Relaxed surfaces of NiSO4 (Cmcm)

Miller indices refer to the conventional cell with roughly a = 5.2 Å, b = 7.8 Å, c = 6.3 Å. A slab's termination, or an adsorbate's site, needn't be the most stable one. Unless it was free, the lattice is the bulk crystal's, which may come from another functional.

A (112) slab (20 Ni, 80 O and 20 S atoms), relaxed in r2SCAN:
120
Lattice="9.3967 0 0 3.7221 10.6789 0 0 0 27.3913" pbc="T T F"
O 4.582 1.172 6.893
O 9.281 1.171 6.893
O 1.802 0.213 8.062
O 6.501 0.213 8.062
S 0.387 0.653 8.125
S 5.085 0.653 8.125
O 5.015 7.833 8.139
O 9.713 7.833 8.139
O 4.158 5.563 8.193
O 8.856 5.563 8.193
Ni 6.391 9.22 8.653
Ni 11.089 9.22 8.653
O 8.069 10.207 8.739
O 12.767 10.207 8.739
Ni 4.681 3.785 8.818
Ni 9.379 3.785 8.818
S 4.292 6.845 8.951
S 8.99 6.845 8.951
O 5.039 1.839 9.152
O 9.737 1.839 9.152
O 2.913 7.373 9.258
O 7.612 7.374 9.258
O 1.784 4.265 9.453
O 6.483 4.265 9.453
O 4.972 6.54 10.218
O 9.671 6.54 10.218
O 3.773 3.611 10.59
O 8.471 3.611 10.59
O 6.026 9.168 10.649
O 10.724 9.168 10.649
O 3.047 0.772 10.82
O 7.745 0.772 10.82
S 2.328 3.997 10.795
S 7.026 3.997 10.795
Ni 6.597 7.222 11.097
Ni 11.296 7.222 11.097
Ni 4.706 1.823 11.16
Ni 9.404 1.823 11.16
O 1.652 2.936 11.513
O 6.351 2.936 11.513
S 6.109 10.381 11.546
S 10.808 10.381 11.546
O 2.321 5.238 11.629
O 7.02 5.238 11.629
O 0.971 0.122 11.851
O 5.669 0.122 11.851
O 3.527 7.87 12.051
O 8.225 7.871 12.051
O 6.765 9.993 12.785
O 11.463 9.993 12.785
O 5.588 7.069 13.004
O 10.287 7.069 13.004
O 4.182 1.966 13.2
O 8.881 1.966 13.2
S 4.174 7.496 13.299
S 8.872 7.496 13.299
O 4.916 4.255 13.364
O 9.614 4.255 13.364
Ni 0 0 13.696
Ni 4.698 0 13.696
Ni 1.861 5.339 13.696
Ni 6.559 5.339 13.696
O 3.505 6.424 14.027
O 8.203 6.424 14.027
S 4.247 3.183 14.092
S 8.945 3.183 14.092
O 4.238 8.713 14.191
O 8.936 8.713 14.191
O 2.832 3.61 14.388
O 7.531 3.61 14.388
O 1.656 0.686 14.606
O 6.354 0.686 14.606
O 4.893 2.808 15.34
O 9.592 2.808 15.34
O 7.449 10.557 15.54
O 12.148 10.557 15.54
S 2.311 0.298 15.845
S 7.009 0.298 15.845
O 6.099 5.441 15.763
O 10.797 5.441 15.763
O 6.768 7.743 15.879
O 11.466 7.743 15.879
Ni 3.714 8.855 16.232
Ni 8.413 8.855 16.232
Ni 1.823 3.457 16.294
Ni 6.522 3.457 16.294
S 6.092 6.682 16.597
S 10.791 6.682 16.597
O 5.374 9.906 16.571
O 10.072 9.906 16.571
O 2.395 1.51 16.742
O 7.093 1.511 16.742
O 4.647 7.068 16.802
O 9.346 7.068 16.802
O 3.448 4.139 17.174
O 8.147 4.139 17.174
O 6.636 6.414 17.938
O 11.335 6.414 17.938
O 5.507 3.305 18.133
O 10.205 3.305 18.133
O 3.382 8.84 18.239
O 8.08 8.84 18.239
S 4.129 3.834 18.44
S 8.827 3.834 18.44
Ni 3.74 6.894 18.574
Ni 8.438 6.894 18.574
O 0.352 0.472 18.652
O 5.05 0.472 18.652
Ni 2.03 1.459 18.738
Ni 6.728 1.459 18.738
O 4.263 5.115 19.198
O 8.961 5.115 19.198
O 3.406 2.845 19.252
O 8.104 2.845 19.252
S 8.034 10.026 19.266
S 12.732 10.026 19.266
O 6.618 10.466 19.33
O 11.316 10.466 19.33
O 3.838 9.507 20.498
O 8.536 9.507 20.498

A (112) slab (20 Ni, 80 O and 20 S atoms), relaxed in r2SCAN:
120
Lattice="9.3967 0 0 3.7221 10.6789 0 0 0 25.9887" pbc="T T F"
O 3.338 0.025 6.845
O 8.036 0.026 6.845
O 1.782 1.94 6.899
O 6.48 1.94 6.899
O 5.904 5.505 7.401
O 10.602 5.505 7.401
O 6.798 7.754 7.368
O 11.496 7.754 7.368
S 2.209 0.659 7.551
S 6.907 0.659 7.551
O 4.843 10.362 7.588
O 9.541 10.362 7.588
Ni 3.34 9.205 7.847
Ni 8.038 9.206 7.847
Ni 1.712 3.669 7.855
Ni 6.41 3.669 7.855
S 6.087 6.755 8.191
S 10.785 6.755 8.191
O 4.74 7.316 8.541
O 9.438 7.316 8.541
O 3.513 3.993 8.665
O 8.212 3.993 8.665
O 2.677 1.026 8.895
O 7.375 1.026 8.895
O 6.815 6.4 9.413
O 11.513 6.4 9.413
O 5.569 3.315 9.657
O 10.267 3.315 9.657
O 7.824 9.026 9.898
O 12.522 9.026 9.898
S 4.151 3.768 9.973
S 8.85 3.768 9.973
O 0.269 0.558 10.196
O 4.967 0.558 10.196
Ni 3.739 7.037 10.328
Ni 8.437 7.037 10.328
Ni 1.878 1.645 10.558
Ni 6.577 1.645 10.558
O 3.52 2.762 10.806
O 8.218 2.762 10.806
O 4.227 5.03 10.777
O 8.926 5.03 10.778
S 7.978 10.174 10.877
S 12.676 10.174 10.877
O 5.384 7.62 11.31
O 10.083 7.62 11.31
O 6.596 10.62 11.26
O 11.295 10.62 11.261
O 3.951 9.693 12.076
O 8.65 9.693 12.076
O 2.744 6.792 12.235
O 7.442 6.791 12.235
O 1.305 1.78 12.546
O 6.003 1.78 12.546
S 6.038 7.244 12.551
S 10.737 7.244 12.551
O 2.084 4.044 12.688
O 6.783 4.044 12.688
Ni 3.722 5.117 12.994
Ni 8.42 5.117 12.994
Ni 5.583 10.457 12.994
Ni 10.281 10.457 12.994
O 5.36 6.19 13.301
O 10.058 6.19 13.3
S 1.406 2.991 13.438
S 6.104 2.99 13.438
O 6.14 8.454 13.443
O 10.838 8.454 13.443
O 4.7 3.443 13.753
O 9.399 3.443 13.753
O 3.493 0.541 13.912
O 8.191 0.541 13.912
O 2.06 2.615 14.679
O 6.758 2.615 14.679
O 4.57 10.293 14.728
O 9.268 10.293 14.728
S 4.165 0.061 15.112
S 8.863 0.061 15.112
O 3.217 5.205 15.211
O 7.915 5.205 15.211
O 3.925 7.472 15.182
O 8.623 7.472 15.182
Ni 5.566 8.589 15.431
Ni 10.264 8.589 15.431
Ni 3.705 3.198 15.661
Ni 8.404 3.198 15.661
O 7.175 9.677 15.792
O 11.874 9.677 15.792
S 3.293 6.466 16.016
S 7.991 6.466 16.016
O 4.319 1.209 16.091
O 9.017 1.209 16.091
O 6.573 6.92 16.331
O 11.272 6.92 16.331
O 5.327 3.835 16.576
O 10.026 3.835 16.576
O 4.767 9.209 17.094
O 9.465 9.209 17.093
O 3.931 6.242 17.324
O 8.629 6.242 17.324
O 2.704 2.919 17.448
O 7.403 2.919 17.448
S 1.358 3.479 17.798
S 6.056 3.479 17.798
Ni 4.104 1.029 18.142
Ni 8.802 1.029 18.142
Ni 5.732 6.565 18.134
Ni 10.431 6.565 18.134
S 5.236 9.576 18.438
S 9.934 9.576 18.438
O 6.323 10.551 18.401
O 11.022 10.551 18.401
O 5.345 2.481 18.62
O 10.043 2.481 18.62
O 6.239 4.73 18.587
O 10.937 4.73 18.587
O 5.662 8.295 19.09
O 10.36 8.294 19.09
O 4.106 10.209 19.144
O 8.805 10.209 19.144

A (011) slab (12 Ni, 48 O and 12 S atoms), relaxed in r2SCAN:
72
Lattice="5.1634 0 0 0 10.0614 0 0 0 28.3673" pbc="T T F"
O 0 4.754 6.887
O 1.207 1.863 7.061
O 3.956 1.863 7.061
O 0 9.833 7.159
S 0 1.213 7.598
Ni 2.582 2.914 8.039
Ni 0 8.241 8.205
S 0 4.952 8.3
O 0 6.369 8.731
O 1.232 4.307 8.939
O 3.932 4.307 8.939
O 0 1.299 9.07
O 2.582 6.816 9.487
O 1.373 8.895 9.5
O 3.791 8.895 9.5
O 2.582 1.684 9.59
S 2.582 8.164 10.03
Ni 2.582 5.021 10.381
Ni 0 0.054 10.562
S 2.582 1.904 11.025
O 2.582 3.306 11.413
O 2.582 8.268 11.475
O 1.371 1.223 11.615
O 3.792 1.223 11.615
O 1.22 5.786 11.854
O 3.944 5.786 11.854
O 0 3.711 11.987
O 0 8.746 12.01
S 0 5.099 12.42
Ni 0 1.978 12.99
Ni 2.582 6.939 12.964
S 0 8.88 13.46
O 0 0.193 13.935
O 0 5.278 13.868
O 1.217 8.174 14.006
O 3.946 8.174 14.006
O 2.582 0.678 14.433
O 1.364 2.759 14.361
O 3.799 2.759 14.361
O 2.582 5.655 14.5
S 2.582 2.054 14.907
Ni 0 3.995 15.403
Ni 2.582 8.955 15.378
S 2.582 5.834 15.948
O 2.582 2.187 16.358
O 2.582 7.222 16.381
O 1.362 5.147 16.514
O 3.801 5.147 16.514
O 1.211 9.71 16.752
O 3.953 9.71 16.752
O 0 2.666 16.893
O 0 7.628 16.955
S 0 9.03 17.343
Ni 2.582 0.817 17.805
Ni 0 5.912 17.987
S 0 2.769 18.338
O 0 9.25 18.778
O 1.209 2.038 18.868
O 3.954 2.038 18.868
O 0 4.118 18.881
O 2.582 9.635 19.298
O 1.35 6.626 19.429
O 3.813 6.626 19.429
O 2.582 4.564 19.636
S 2.582 5.982 20.068
Ni 2.582 2.692 20.163
Ni 0 8.02 20.329
S 2.582 9.72 20.769
O 2.582 1.101 21.209
O 1.374 9.071 21.307
O 3.789 9.071 21.307
O 2.582 6.179 21.48

A (111) slab (12 Ni, 48 O and 12 S atoms), relaxed in r2SCAN:
72
Lattice="8.1398 0 0 3.2754 8.8073 0 0 0 24.6543" pbc="T T F"
O 4.21 2.943 6.922
O 5.818 7.136 7.083
Ni 5.916 2.628 7.908
O 7.032 4.223 7.909
O 2.599 4.409 7.935
O 5.283 0.556 7.981
O 4.322 8.791 8.038
S 3.494 3.287 8.161
S 5.236 7.636 8.281
O 2.786 2.098 8.725
O 8.544 5.863 8.784
Ni 2.374 6.117 8.889
O 4.362 6.517 8.925
Ni 0.85 1.671 8.995
S 7.823 4.628 9.092
S 6.09 0.362 9.178
O 7.031 1.569 9.157
O 4.595 3.611 9.157
O 6.234 7.998 9.32
O 10.183 7.991 9.273
O 8.754 3.577 9.517
O 6.892 4.882 10.269
O 5.254 0.502 10.413
Ni 4.865 5.243 10.42
Ni 3.207 0.724 10.514
O 2.79 5.397 10.747
O 1.184 0.956 10.854
O 3.478 2.455 11.501
O 5.127 6.856 11.6
O 9.245 6.856 11.642
O 7.624 2.418 11.715
S 10.167 5.784 11.993
S 8.544 1.359 12.087
O 5.209 4.008 12.124
O 6.864 8.397 12.23
Ni 7.299 4.298 12.256
O 9.372 4.576 12.415
Ni 8.937 8.674 12.388
O 7.752 0.157 12.521
S 4.417 2.807 12.558
S 6.069 7.189 12.652
O 5.337 1.747 12.93
O 2.97 6.117 13.044
O 6.992 6.117 13.002
O 1.344 1.71 13.144
O 3.637 3.209 13.791
O 5.307 7.576 13.898
Ni 1.615 3.442 14.131
O 7.707 3.663 14.232
Ni 3.232 7.729 14.225
O 9.344 8.091 14.376
O 4.207 0.589 15.128
O 1.863 4.975 15.326
O 6.053 4.982 15.371
O 0.226 0.555 15.488
O 5.931 2.596 15.488
S 6.871 3.804 15.466
Ni 3.972 2.494 15.649
S 8.414 8.345 15.553
O 3.735 6.456 15.72
Ni 5.723 6.856 15.756
O 2.036 2.067 15.92
O 7.693 7.11 15.861
S 2.861 5.337 16.364
S 1.328 0.878 16.484
O 3.775 4.181 16.607
Ni 7.045 1.537 16.737
O 7.678 3.61 16.664
O 5.498 8.563 16.71
O 9.204 8.75 16.736
O 2.28 5.837 17.561
O 0.611 1.222 17.723

A (221) slab (24 Ni, 96 O and 24 S atoms), relaxed in r2SCAN:
144
Lattice="9.3967 0 0 -2.8373 13.3037 0 0 0 28.8815" pbc="T T F"
O 2.163 0.343 7.018
O 6.791 0.478 7.06
S 2.444 0.849 8.312
O 3.151 2.159 8.301
S 7.119 0.941 8.359
O 7.902 2.21 8.361
O -0.517 8.197 8.914
O 3.996 8.026 8.997
O 1.102 1.101 9.064
O 5.812 1.257 9.146
O 1.664 5.785 9.205
O 0.368 13.179 9.16
O 5.005 13.218 9.179
O 7.053 6.124 9.346
Ni -0.222 6.25 9.333
Ni 0.039 2.763 9.422
Ni 4.609 2.906 9.357
O 3.721 4.672 9.732
O 6.245 3.858 9.983
O -0.829 4.485 10.036
S 2.33 4.854 10.141
O 1.662 3.553 10.216
S 7.128 4.961 10.23
S 4.261 8.413 10.336
S -0.428 8.587 10.324
Ni 4.685 0.126 10.364
Ni 9.368 0.07 10.365
O 4.991 9.715 10.427
O 0.342 9.813 10.472
O 0.23 7.403 11.013
O -1.787 8.712 10.952
O 4.113 1.914 11.097
O 8.817 1.853 11.132
O 4.973 7.382 11.13
O 2.898 8.634 11.073
O -1.183 13.284 11.465
O 3.496 13.266 11.489
O 2.289 5.452 11.55
Ni 1.892 10.292 11.58
Ni 6.462 10.291 11.554
O 7.017 5.426 11.662
O 0.899 12.12 11.804
O 5.595 12.134 11.81
Ni 1.885 7.356 12.266
Ni 6.523 7.37 12.322
O -1.196 10.994 12.287
O 3.56 10.977 12.344
S -0.523 12.288 12.294
S 4.179 12.296 12.325
S -0.45 2.373 12.54
S 4.248 2.407 12.512
O 0.218 3.659 12.521
O 4.934 3.688 12.48
O 2.851 2.6 13.04
O 7.54 2.569 13.044
O 1.308 9.229 13.182
O 6.005 9.218 13.205
O 0.219 1.35 13.33
O 4.91 1.378 13.3
Ni 1.865 4.405 13.343
Ni 6.553 4.387 13.407
O -1.203 7.394 13.447
O 3.496 7.393 13.476
O 0.866 6.201 13.726
O -0.449 12.785 13.718
O 4.257 12.8 13.738
O 5.571 6.196 13.77
O 3.494 5.086 14.283
O 8.198 5.09 14.29
S -0.532 6.385 14.253
S 4.163 6.382 14.274
Ni 1.873 1.4 14.437
Ni 6.548 1.399 14.444
S 1.421 9.721 14.608
S 6.117 9.718 14.629
O 2.09 11.017 14.599
O 6.783 11.012 14.592
O 1.326 3.302 15.143
O 0.013 9.907 15.112
O 6.033 3.317 15.164
O 4.718 9.901 15.156
O 2.088 8.71 15.406
O 6.787 8.709 15.435
Ni -0.968 11.716 15.475
Ni 3.72 11.698 15.538
O 3.511 1.42 15.581
O 8.203 1.448 15.552
O -0.421 6.885 15.677
O 4.276 6.874 15.7
O 0.881 0.23 15.838
O 5.57 0.199 15.842
S 8.871 0.426 16.341
S 4.173 0.392 16.37
O 0.65 12.414 16.401
O 5.365 12.443 16.36
O 2.024 5.125 16.538
S 1.405 3.806 16.557
S 6.108 3.814 16.588
O 6.78 5.108 16.595
Ni -0.939 8.733 16.56
Ni 3.699 8.747 16.615
O -0.011 3.969 17.072
O 4.686 3.982 17.078
O -1.432 10.676 17.22
Ni -0.877 5.811 17.328
Ni 3.693 5.811 17.301
O 3.295 10.651 17.331
O 2.089 2.837 17.392
O 6.767 2.818 17.417
O 9.001 0.945 17.749
O 4.307 0.885 17.785
O 2.686 7.469 17.808
O 0.612 8.72 17.752
O 7.371 7.391 17.929
O 5.356 8.7 17.868
O 5.242 6.29 18.41
Ni 3.737 2.673 18.518
Ni 8.45 2.729 18.517
O 0.594 6.388 18.455
S 1.324 7.689 18.546
S 6.013 7.516 18.557
S -1.544 11.142 18.652
S 3.254 11.249 18.741
O 3.923 12.55 18.665
O 6.413 11.618 18.846
O -0.661 12.246 18.899
O 1.862 11.432 19.149
Ni 8.383 0.036 19.461
Ni 5.805 9.853 19.547
O -1.468 9.98 19.537
Ni 0.975 13.197 19.524
O 2.61 1.542 19.736
O 0.579 2.885 19.703
O 5.216 2.924 19.722
O 3.92 10.318 19.677
O 7.32 1.698 19.819
O 1.589 8.077 19.885
O 6.102 7.907 19.967
O 0.52 0.59 20.521
S 1.303 1.859 20.522
O 5.271 0.64 20.58
S 5.977 1.95 20.57
O 1.631 2.321 21.823
O 6.258 2.455 21.865
